Relaxed structures from a DFT study of BF3 adsorbed on bare CoSi2(111), ending in a Si-Co-Si trilayer

They can include metastable forms and reference structures, such as a clean host or a free molecule. Learned potentials proposed many of the starting structures, and made any amorphous part.

A slab (BCo27F3Si54), relaxed in r2SCAN+rVV10 with the first 27 atoms held:
85
Lattice="11.2586 0 0 -5.6293 9.7502 0 0 0 25" pbc="T T F"
Si 0 0 5
Si 3.753 0 5
Si 7.506 0 5
Si -1.876 3.25 5
Si 1.876 3.25 5
Si 5.629 3.25 5
Si -3.753 6.5 5
Si 0 6.5 5
Si 3.753 6.5 5
Co 0 2.167 5.766
Co 3.753 2.167 5.766
Co 7.506 2.167 5.766
Co -1.876 5.417 5.766
Co 1.876 5.417 5.766
Co 5.629 5.417 5.766
Co -3.753 8.667 5.766
Co 0 8.667 5.766
Co 3.753 8.667 5.766
Si 1.876 1.083 6.532
Si 5.629 1.083 6.532
Si 9.382 1.083 6.532
Si 0 4.333 6.532
Si 3.753 4.333 6.532
Si 7.506 4.333 6.532
Si -1.876 7.583 6.532
Si 1.876 7.583 6.532
Si 5.629 7.583 6.532
Si 0.005 2.163 8.042
Si 3.758 2.163 8.041
Si 7.511 2.164 8.041
Si -1.871 5.413 8.042
Si 1.882 5.413 8.041
Si 5.634 5.413 8.042
Si -3.748 8.664 8.042
Si 0.005 8.663 8.041
Si 3.758 8.663 8.041
Co 1.882 1.08 8.843
Co 5.635 1.08 8.844
Co 9.387 1.08 8.844
Co 0.005 4.33 8.844
Co 3.758 4.33 8.843
Co 7.511 4.33 8.844
Co -1.872 7.58 8.844
Co 1.881 7.58 8.844
Co 5.635 7.58 8.844
Si -1.871 3.247 9.634
Si 1.881 3.247 9.638
Si 5.634 3.247 9.635
Si -3.748 6.497 9.637
Si 0.005 6.497 9.635
Si 3.758 6.497 9.634
Si -5.624 9.747 9.635
Si -1.872 9.747 9.634
Si 1.881 9.747 9.634
Si 1.887 1.077 11.139
Si 5.641 1.076 11.139
Si 9.392 1.076 11.139
Si 0.011 4.327 11.139
Si 3.763 4.327 11.139
Si 7.516 4.328 11.14
Si -1.867 7.576 11.14
Si 1.887 7.578 11.138
Si 5.641 7.577 11.14
Co -1.867 3.244 11.929
Co 1.886 3.244 11.937
Co 5.638 3.244 11.929
Co -3.744 6.494 11.933
Co 0.01 6.494 11.929
Co 3.762 6.494 11.929
Co -5.62 9.745 11.929
Co -1.867 9.745 11.929
Co 1.886 9.744 11.93
Si 0.007 2.163 12.585
Si 3.759 2.163 12.585
Si 7.512 2.163 12.588
Si -1.868 5.412 12.591
Si 1.883 5.412 12.585
Si 5.634 5.412 12.591
Si -3.747 8.665 12.591
Si 0.006 8.663 12.588
Si 3.759 8.663 12.588
F 1.907 1.932 15.64
B 1.88 3.246 15.613
F 0.729 3.879 15.637
F 3.004 3.926 15.641

A slab (BCo27F3Si54), relaxed in r2SCAN+rVV10 with the first 27 atoms held:
85
Lattice="11.2586 0 0 -5.6293 9.7502 0 0 0 25" pbc="T T F"
Si 0 0 5
Si 3.753 0 5
Si 7.506 0 5
Si -1.876 3.25 5
Si 1.876 3.25 5
Si 5.629 3.25 5
Si -3.753 6.5 5
Si 0 6.5 5
Si 3.753 6.5 5
Co 0 2.167 5.766
Co 3.753 2.167 5.766
Co 7.506 2.167 5.766
Co -1.876 5.417 5.766
Co 1.876 5.417 5.766
Co 5.629 5.417 5.766
Co -3.753 8.667 5.766
Co 0 8.667 5.766
Co 3.753 8.667 5.766
Si 1.876 1.083 6.532
Si 5.629 1.083 6.532
Si 9.382 1.083 6.532
Si 0 4.333 6.532
Si 3.753 4.333 6.532
Si 7.506 4.333 6.532
Si -1.876 7.583 6.532
Si 1.876 7.583 6.532
Si 5.629 7.583 6.532
Si 0.006 2.163 8.041
Si 3.758 2.164 8.042
Si 7.511 2.163 8.041
Si -1.871 5.414 8.041
Si 1.882 5.413 8.041
Si 5.634 5.413 8.041
Si -3.748 8.663 8.042
Si 0.005 8.663 8.042
Si 3.758 8.663 8.042
Co 1.882 1.08 8.844
Co 5.634 1.08 8.844
Co 9.387 1.08 8.844
Co 0.005 4.33 8.844
Co 3.758 4.33 8.843
Co 7.511 4.33 8.843
Co -1.871 7.581 8.844
Co 1.882 7.58 8.843
Co 5.634 7.58 8.843
Si -1.872 3.247 9.634
Si 1.882 3.247 9.634
Si 5.634 3.247 9.634
Si -3.748 6.497 9.635
Si 0.005 6.497 9.634
Si 3.758 6.497 9.638
Si -5.625 9.747 9.634
Si -1.872 9.747 9.637
Si 1.881 9.747 9.634
Si 1.888 1.076 11.14
Si 5.639 1.076 11.14
Si 9.393 1.078 11.138
Si 0.01 4.327 11.138
Si 3.764 4.328 11.139
Si 7.517 4.327 11.138
Si -1.866 7.578 11.14
Si 1.888 7.577 11.139
Si 5.64 7.577 11.139
Co -1.867 3.244 11.929
Co 1.885 3.245 11.929
Co 5.639 3.245 11.929
Co -3.744 6.494 11.929
Co 0.009 6.494 11.929
Co 3.762 6.495 11.937
Co -5.62 9.745 11.929
Co -1.867 9.745 11.933
Co 1.886 9.745 11.929
Si 0.006 2.163 12.588
Si 3.759 2.165 12.591
Si 7.512 2.163 12.588
Si -1.87 5.413 12.588
Si 1.883 5.413 12.585
Si 5.635 5.413 12.585
Si -3.749 8.662 12.59
Si 0.008 8.662 12.59
Si 3.759 8.662 12.584
F 3.779 5.185 15.638
B 3.759 6.499 15.611
F 2.611 7.138 15.636
F 4.886 7.174 15.637

A slab (BCo27F3Si54), relaxed in r2SCAN+rVV10 with the first 27 atoms held:
85
Lattice="11.2586 0 0 -5.6293 9.7502 0 0 0 25" pbc="T T F"
Si 0 0 5
Si 3.753 0 5
Si 7.506 0 5
Si -1.876 3.25 5
Si 1.876 3.25 5
Si 5.629 3.25 5
Si -3.753 6.5 5
Si 0 6.5 5
Si 3.753 6.5 5
Co 0 2.167 5.766
Co 3.753 2.167 5.766
Co 7.506 2.167 5.766
Co -1.876 5.417 5.766
Co 1.876 5.417 5.766
Co 5.629 5.417 5.766
Co -3.753 8.667 5.766
Co 0 8.667 5.766
Co 3.753 8.667 5.766
Si 1.876 1.083 6.532
Si 5.629 1.083 6.532
Si 9.382 1.083 6.532
Si 0 4.333 6.532
Si 3.753 4.333 6.532
Si 7.506 4.333 6.532
Si -1.876 7.583 6.532
Si 1.876 7.583 6.532
Si 5.629 7.583 6.532
Si -0.005 2.193 8.042
Si 3.748 2.173 8.038
Si 7.519 2.174 8.04
Si -1.875 5.405 8.036
Si 1.878 5.403 8.032
Si 5.634 5.405 8.036
Si -3.749 8.645 8.046
Si 0.008 8.645 8.044
Si 3.754 8.65 8.048
Co 1.864 1.083 8.828
Co 5.639 1.079 8.833
Co 9.391 1.086 8.835
Co 3.757 4.326 8.835
Co 7.511 4.329 8.841
Co 5.637 7.566 8.845
Co -0.001 4.355 8.853
Co -1.861 7.563 8.879
Co 1.872 7.56 8.868
Si 3.755 0.004 9.501
Si 5.636 3.249 9.618
Si -1.869 3.253 9.641
Si 1.872 3.254 9.624
Si 3.761 6.484 9.632
Si 7.511 6.484 9.646
Si 1.882 9.745 9.553
Si 5.626 9.736 9.609
Si 0.007 6.495 9.707
Si 1.834 1.088 11.115
Si 5.637 1.065 11.145
Si 9.401 1.085 11.126
Si 0.007 4.343 11.145
Si 3.774 4.304 11.116
Si 7.506 4.312 11.127
Si 5.636 7.549 11.136
Si -1.832 7.528 11.197
Si 1.89 7.537 11.17
Co -1.91 9.738 11.74
Co 1.885 9.722 11.817
Co -1.859 3.245 11.942
Co 1.868 3.234 11.92
Co 5.639 3.219 11.918
Co 3.764 6.458 11.928
Co 7.52 6.471 11.949
Co 5.621 9.736 11.906
Co 0.038 6.495 12.146
Si 3.739 2.156 12.505
Si 7.527 2.151 12.545
Si 3.759 8.642 12.533
Si -3.774 8.651 12.51
Si 0.001 2.147 12.594
Si -1.899 5.379 12.594
Si 1.92 5.354 12.577
Si 5.638 5.39 12.604
Si -0.027 8.704 12.625
B 0.446 6.466 14.153
F -0.261 9.146 14.16
F 1.401 7.163 14.78
F -0.345 5.792 14.993

A slab (BCo27F3Si54), relaxed in r2SCAN+rVV10 with the first 27 atoms held:
85
Lattice="11.2586 0 0 -5.6293 9.7502 0 0 0 25" pbc="T T F"
Si 0 0 5
Si 3.753 0 5
Si 7.506 0 5
Si -1.876 3.25 5
Si 1.876 3.25 5
Si 5.629 3.25 5
Si -3.753 6.5 5
Si 0 6.5 5
Si 3.753 6.5 5
Co 0 2.167 5.766
Co 3.753 2.167 5.766
Co 7.506 2.167 5.766
Co -1.876 5.417 5.766
Co 1.876 5.417 5.766
Co 5.629 5.417 5.766
Co -3.753 8.667 5.766
Co 0 8.667 5.766
Co 3.753 8.667 5.766
Si 1.876 1.083 6.532
Si 5.629 1.083 6.532
Si 9.382 1.083 6.532
Si 0 4.333 6.532
Si 3.753 4.333 6.532
Si 7.506 4.333 6.532
Si -1.876 7.583 6.532
Si 1.876 7.583 6.532
Si 5.629 7.583 6.532
Si -0.006 2.172 8.047
Si 3.759 2.151 8.04
Si 7.502 2.166 8.036
Si -1.881 5.419 8.032
Si 1.861 5.419 8.043
Si 5.643 5.416 8.04
Si -3.722 8.657 8.043
Si -0.004 8.67 8.035
Si 3.74 8.671 8.046
Co 1.884 1.072 8.835
Co 5.631 1.08 8.84
Co 9.374 1.084 8.844
Co 3.753 4.326 8.836
Co 7.506 4.332 8.835
Co 5.644 7.591 8.831
Co -0.009 4.348 8.866
Co -1.849 7.571 8.853
Co 1.858 7.579 8.873
Si 3.759 6.497 9.508
Si 0 0.008 9.611
Si 7.499 0.001 9.643
Si 1.876 3.245 9.556
Si 5.635 3.243 9.617
Si 9.375 3.25 9.631
Si -3.737 6.499 9.625
Si -1.867 9.74 9.64
Si 0.004 6.494 9.706
Si 1.889 1.064 11.126
Si 5.631 1.089 11.127
Si 9.371 1.09 11.134
Si 3.755 4.332 11.148
Si 7.49 4.327 11.116
Si -1.851 7.568 11.146
Si 5.675 7.615 11.118
Si -0.025 4.34 11.167
Si 1.831 7.567 11.191
Co 3.779 6.531 11.747
Co 1.865 3.253 11.821
Co 0.01 0.011 11.908
Co 5.617 3.252 11.917
Co 9.358 3.257 11.927
Co -3.744 6.511 11.921
Co -1.872 9.733 11.941
Co 1.862 9.746 11.944
Co -0.004 6.464 12.146
Si -0.012 2.171 12.536
Si 3.742 2.153 12.546
Si 5.642 5.428 12.506
Si 3.762 8.689 12.513
Si 7.493 2.166 12.6
Si -1.937 5.406 12.575
Si 1.936 5.418 12.631
Si -3.757 8.672 12.596
Si -0.007 8.699 12.589
F 2.436 5.398 14.166
B -0.222 6.127 14.153
F -0.119 4.947 14.777
F -0.387 7.15 14.995

A slab (BCo27F3Si54), relaxed in r2SCAN+rVV10 with the first 27 atoms held:
85
Lattice="11.2586 0 0 -5.6293 9.7502 0 0 0 25" pbc="T T F"
Si 0 0 5
Si 3.753 0 5
Si 7.506 0 5
Si -1.876 3.25 5
Si 1.876 3.25 5
Si 5.629 3.25 5
Si -3.753 6.5 5
Si 0 6.5 5
Si 3.753 6.5 5
Co 0 2.167 5.766
Co 3.753 2.167 5.766
Co 7.506 2.167 5.766
Co -1.876 5.417 5.766
Co 1.876 5.417 5.766
Co 5.629 5.417 5.766
Co -3.753 8.667 5.766
Co 0 8.667 5.766
Co 3.753 8.667 5.766
Si 1.876 1.083 6.532
Si 5.629 1.083 6.532
Si 9.382 1.083 6.532
Si 0 4.333 6.532
Si 3.753 4.333 6.532
Si 7.506 4.333 6.532
Si -1.876 7.583 6.532
Si 1.876 7.583 6.532
Si 5.629 7.583 6.532
Si 0.004 2.144 8.046
Si 3.761 2.144 8.044
Si 7.507 2.149 8.048
Si -1.881 5.443 8.042
Si 1.872 5.422 8.038
Si 5.643 5.424 8.04
Si -3.752 8.655 8.035
Si 0.002 8.653 8.032
Si 3.758 8.655 8.036
Co 9.39 1.065 8.845
Co -0.012 4.333 8.828
Co 3.763 4.329 8.833
Co 7.515 4.336 8.835
Co 1.881 7.576 8.835
Co 5.635 7.578 8.841
Co 1.893 1.062 8.879
Co 5.625 1.059 8.868
Co -1.877 7.605 8.853
Si 1.878 3.253 9.502
Si 5.636 3.245 9.553
Si 9.379 3.236 9.609
Si -3.745 6.503 9.64
Si -0.004 6.504 9.623
Si 3.76 6.498 9.617
Si 1.885 9.734 9.632
Si 5.634 9.733 9.646
Si -1.869 9.745 9.708
Si 9.389 1.048 11.136
Si -0.042 4.337 11.115
Si 3.761 4.314 11.145
Si 7.525 4.335 11.125
Si -1.869 7.593 11.145
Si 1.898 7.553 11.116
Si 5.63 7.561 11.127
Si 1.921 1.027 11.198
Si 5.643 1.035 11.17
Co 1.843 3.237 11.741
Co 5.639 3.22 11.817
Co 9.375 3.235 11.906
Co -3.735 6.494 11.942
Co -0.008 6.483 11.919
Co 3.763 6.468 11.918
Co 1.888 9.707 11.929
Co 5.644 9.72 11.949
Co -1.838 9.744 12.148
Si -0.021 2.15 12.51
Si 7.513 2.14 12.533
Si 1.863 5.406 12.504
Si 5.651 5.4 12.545
Si 3.727 2.203 12.627
Si -1.875 5.396 12.594
Si -3.774 8.628 12.595
Si 0.044 8.603 12.577
Si 3.761 8.639 12.604
F 3.494 2.647 14.161
B -1.432 9.717 14.155
F 5.155 0.661 14.781
F -2.223 9.044 14.995

A slab (BCo27F3Si54), relaxed in rev-vdW-DF2 with the first 27 atoms held:
85
Lattice="11.3464 0 0 -5.6732 9.8263 0 0 0 25.195" pbc="T T F"
Si 0 0 5.039
Si 3.782 0 5.039
Si 7.564 0 5.039
Si -1.891 3.275 5.039
Si 1.891 3.275 5.039
Si 5.673 3.275 5.039
Si -3.782 6.551 5.039
Si 0 6.551 5.039
Si 3.782 6.551 5.039
Co 0 2.184 5.811
Co 3.782 2.184 5.811
Co 7.565 2.184 5.811
Co -1.891 5.459 5.811
Co 1.891 5.459 5.811
Co 5.673 5.459 5.811
Co -3.782 8.735 5.811
Co 0 8.735 5.811
Co 3.782 8.735 5.811
Si 1.891 1.091 6.583
Si 5.673 1.091 6.583
Si 9.455 1.091 6.583
Si 0 4.367 6.583
Si 3.782 4.367 6.583
Si 7.564 4.367 6.583
Si -1.891 7.642 6.583
Si 1.891 7.642 6.583
Si 5.673 7.642 6.583
Si 0.004 2.182 8.103
Si 3.786 2.181 8.103
Si 7.569 2.181 8.103
Si -1.887 5.457 8.103
Si 1.895 5.457 8.102
Si 5.677 5.457 8.103
Si -3.778 8.732 8.103
Si 0.004 8.732 8.103
Si 3.785 8.732 8.103
Co 1.895 1.089 8.916
Co 5.677 1.089 8.916
Co 9.46 1.089 8.916
Co 0.004 4.366 8.916
Co 3.786 4.365 8.916
Co 7.568 4.365 8.916
Co -1.886 7.64 8.916
Co 1.894 7.64 8.916
Co 5.677 7.641 8.916
Si -1.887 3.273 9.725
Si 1.895 3.273 9.725
Si 5.677 3.273 9.725
Si -3.778 6.549 9.725
Si 0.004 6.549 9.73
Si 3.786 6.549 9.725
Si -5.669 9.824 9.727
Si -1.887 9.824 9.725
Si 1.895 9.824 9.725
Si 1.899 1.087 11.233
Si 5.682 1.088 11.231
Si 9.465 1.087 11.233
Si 0.009 4.363 11.232
Si 3.792 4.362 11.231
Si 7.572 4.362 11.231
Si -1.882 7.638 11.232
Si 1.899 7.638 11.232
Si 5.682 7.639 11.233
Co -1.884 3.271 12.036
Co 1.899 3.271 12.036
Co 5.681 3.271 12.037
Co -3.775 6.547 12.036
Co 0.007 6.547 12.047
Co 3.79 6.547 12.036
Co -5.666 9.822 12.04
Co -1.884 9.822 12.036
Co 1.899 9.822 12.036
Si 0.004 2.183 12.73
Si 3.786 2.181 12.728
Si 7.569 2.181 12.728
Si -1.888 5.456 12.724
Si 1.897 5.456 12.723
Si 5.677 5.457 12.728
Si -3.776 8.732 12.73
Si 0.004 8.734 12.723
Si 3.785 8.732 12.73
B 0.011 6.559 15.837
F 0.01 5.235 15.864
F -1.134 7.222 15.858
F 1.159 7.219 15.855

A slab (BCo27F3Si54), relaxed in vdW-DF2 with the first 27 atoms held:
85
Lattice="11.6053 0 0 -5.8027 10.0505 0 0 0 25.77" pbc="T T F"
Si 0 0 5.154
Si 3.869 0 5.154
Si 7.737 0 5.154
Si -1.934 3.35 5.154
Si 1.934 3.35 5.154
Si 5.802 3.35 5.154
Si -3.869 6.7 5.154
Si 0 6.7 5.154
Si 3.869 6.7 5.154
Co 0 2.234 5.944
Co 3.869 2.234 5.944
Co 7.737 2.234 5.944
Co -1.934 5.584 5.944
Co 1.934 5.584 5.944
Co 5.802 5.584 5.944
Co -3.869 8.934 5.944
Co 0 8.934 5.944
Co 3.869 8.934 5.944
Si 1.934 1.116 6.733
Si 5.802 1.116 6.733
Si 9.671 1.116 6.733
Si 0 4.466 6.733
Si 3.869 4.466 6.733
Si 7.737 4.466 6.733
Si -1.934 7.817 6.733
Si 1.934 7.817 6.733
Si 5.802 7.817 6.733
Si 0.005 2.231 8.281
Si 3.873 2.23 8.281
Si 7.742 2.23 8.281
Si -1.929 5.58 8.281
Si 1.939 5.58 8.281
Si 5.808 5.58 8.281
Si -3.863 8.93 8.281
Si 0.005 8.93 8.281
Si 3.873 8.93 8.281
Co 1.938 1.113 9.125
Co 5.808 1.113 9.125
Co 9.676 1.113 9.125
Co 0.005 4.464 9.125
Co 3.873 4.463 9.124
Co 7.742 4.463 9.124
Co -1.929 7.813 9.125
Co 1.938 7.813 9.125
Co 5.807 7.814 9.125
Si -1.929 3.347 9.967
Si 1.939 3.347 9.967
Si 5.807 3.347 9.967
Si -3.864 6.697 9.967
Si 0.005 6.697 9.972
Si 3.873 6.697 9.967
Si -5.798 10.047 9.97
Si -1.93 10.047 9.967
Si 1.939 10.047 9.967
Si 1.945 1.109 11.501
Si 5.814 1.11 11.5
Si 9.683 1.109 11.502
Si 0.011 4.46 11.501
Si 3.88 4.459 11.5
Si 7.747 4.459 11.5
Si -1.922 7.809 11.501
Si 1.945 7.809 11.501
Si 5.814 7.811 11.501
Co -1.925 3.343 12.322
Co 1.944 3.343 12.322
Co 5.812 3.344 12.323
Co -3.859 6.694 12.322
Co 0.01 6.694 12.332
Co 3.878 6.694 12.322
Co -5.793 10.044 12.327
Co -1.925 10.044 12.322
Co 1.944 10.044 12.322
Si -1.931 5.579 13.049
Si 1.941 5.579 13.049
Si 0.005 8.931 13.049
Si 0.005 2.231 13.056
Si 3.873 2.23 13.054
Si 7.742 2.229 13.054
Si 5.807 5.58 13.054
Si -3.862 8.929 13.056
Si 3.872 8.929 13.056
F 0.01 5.358 16.294
B 0.013 6.689 16.28
F -1.138 7.357 16.295
F 1.167 7.352 16.296

A slab (BCo27F3Si54), relaxed in rev-vdW-DF2 with the first 27 atoms held:
85
Lattice="11.3464 0 0 -5.6732 9.8263 0 0 0 25.195" pbc="T T F"
Si 0 0 5.039
Si 3.782 0 5.039
Si 7.564 0 5.039
Si -1.891 3.275 5.039
Si 1.891 3.275 5.039
Si 5.673 3.275 5.039
Si -3.782 6.551 5.039
Si 0 6.551 5.039
Si 3.782 6.551 5.039
Co 0 2.184 5.811
Co 3.782 2.184 5.811
Co 7.565 2.184 5.811
Co -1.891 5.459 5.811
Co 1.891 5.459 5.811
Co 5.673 5.459 5.811
Co -3.782 8.735 5.811
Co 0 8.735 5.811
Co 3.782 8.735 5.811
Si 1.891 1.091 6.583
Si 5.673 1.091 6.583
Si 9.455 1.091 6.583
Si 0 4.367 6.583
Si 3.782 4.367 6.583
Si 7.564 4.367 6.583
Si -1.891 7.642 6.583
Si 1.891 7.642 6.583
Si 5.673 7.642 6.583
Si 0.001 2.182 8.08
Si 3.77 2.195 8.1
Si 7.582 2.19 8.101
Si -1.883 5.431 8.112
Si 1.897 5.439 8.097
Si 5.664 5.449 8.108
Si 0.006 8.735 8.109
Si 3.801 8.738 8.101
Si -3.798 8.753 8.111
Co 1.876 1.119 8.925
Co 5.678 1.105 8.906
Co 9.477 1.097 8.9
Co 0.019 4.336 8.926
Co 3.771 4.357 8.943
Co 7.566 4.359 8.92
Co -1.896 7.637 8.913
Co 1.907 7.633 8.909
Co 5.677 7.638 8.917
Si 3.779 0.009 9.619
Si 7.576 0.003 9.621
Si 0.006 6.538 9.617
Si -1.888 3.27 9.724
Si 5.674 3.283 9.73
Si 3.797 6.54 9.728
Si 7.558 6.539 9.717
Si -5.667 9.821 9.725
Si 1.898 3.274 9.779
Si 1.864 1.134 11.24
Si 5.69 1.094 11.232
Si 9.478 1.087 11.199
Si 0.014 4.321 11.236
Si 7.567 4.351 11.234
Si 5.682 7.631 11.228
Si 1.916 7.651 11.232
Si 3.762 4.351 11.258
Si -1.894 7.627 11.254
Co 3.765 0.008 11.89
Co 7.583 0.006 11.9
Co 0.018 6.523 11.887
Co -1.875 3.256 12.042
Co 3.791 6.543 12.049
Co 7.566 6.537 12.033
Co -5.666 9.82 12.044
Co 5.663 3.272 12.053
Co 1.862 3.281 12.28
Si -0.036 2.131 12.75
Si 3.806 2.146 12.665
Si 7.567 2.176 12.698
Si -1.886 5.45 12.673
Si 1.903 5.504 12.675
Si 5.683 5.459 12.736
Si -3.778 8.726 12.682
Si -0.004 8.73 12.666
Si 3.781 8.738 12.694
B 1.58 3.576 14.287
F -0.006 8.721 14.29
F 0.508 4.104 14.916
F 2.536 3.165 15.14

A slab (BCo27F3Si54), relaxed in vdW-DF2 with the first 27 atoms held:
85
Lattice="11.6053 0 0 -5.8027 10.0505 0 0 0 25.77" pbc="T T F"
Si 0 0 5.154
Si 3.869 0 5.154
Si 7.737 0 5.154
Si -1.934 3.35 5.154
Si 1.934 3.35 5.154
Si 5.802 3.35 5.154
Si -3.869 6.7 5.154
Si 0 6.7 5.154
Si 3.869 6.7 5.154
Co 0 2.234 5.944
Co 3.869 2.234 5.944
Co 7.737 2.234 5.944
Co -1.934 5.584 5.944
Co 1.934 5.584 5.944
Co 5.802 5.584 5.944
Co -3.869 8.934 5.944
Co 0 8.934 5.944
Co 3.869 8.934 5.944
Si 1.934 1.116 6.733
Si 5.802 1.116 6.733
Si 9.671 1.116 6.733
Si 0 4.466 6.733
Si 3.869 4.466 6.733
Si 7.737 4.466 6.733
Si -1.934 7.817 6.733
Si 1.934 7.817 6.733
Si 5.802 7.817 6.733
Si 0.001 2.232 8.25
Si 3.855 2.243 8.279
Si 7.764 2.238 8.282
Si -1.917 5.548 8.297
Si 1.939 5.562 8.276
Si 5.795 5.569 8.293
Si 0.006 8.934 8.296
Si 3.893 8.943 8.283
Si -3.885 8.962 8.293
Co 5.811 1.135 9.111
Co 9.702 1.126 9.107
Co 1.914 1.15 9.133
Co 0.024 4.426 9.139
Co 7.744 4.456 9.131
Co -1.945 7.809 9.119
Co 1.956 7.807 9.11
Co 5.81 7.813 9.123
Co 3.855 4.454 9.161
Si 3.866 0.011 9.816
Si 7.753 0.004 9.828
Si 0.006 6.686 9.822
Si -1.928 3.344 9.968
Si 1.942 3.346 10.021
Si 5.809 3.362 9.965
Si 3.889 6.69 9.956
Si 7.727 6.684 9.954
Si -5.795 10.044 9.963
Si 5.823 1.121 11.505
Si 9.706 1.113 11.464
Si 1.912 1.182 11.514
Si 0.039 4.407 11.515
Si 3.842 4.446 11.536
Si 7.743 4.438 11.506
Si -1.945 7.785 11.537
Si 1.966 7.834 11.495
Si 5.812 7.802 11.495
Co 3.848 0.001 12.129
Co 7.764 0.014 12.149
Co 0.023 6.666 12.135
Co -1.904 3.331 12.337
Co 5.783 3.34 12.334
Co 3.869 6.69 12.319
Co 7.736 6.674 12.319
Co -5.784 10.043 12.328
Co 1.924 3.353 12.661
Si -0.005 8.926 12.917
Si 3.894 2.169 12.995
Si 7.739 2.234 13.018
Si -1.931 5.58 13
Si 1.932 5.643 12.983
Si 5.81 5.585 13.049
Si -3.863 8.907 12.997
Si 3.872 8.935 13.005
Si -0.038 2.171 13.07
F -0.003 8.928 14.56
B 1.901 3.856 14.688
F 3.03 3.888 15.435
F 0.766 3.983 15.418
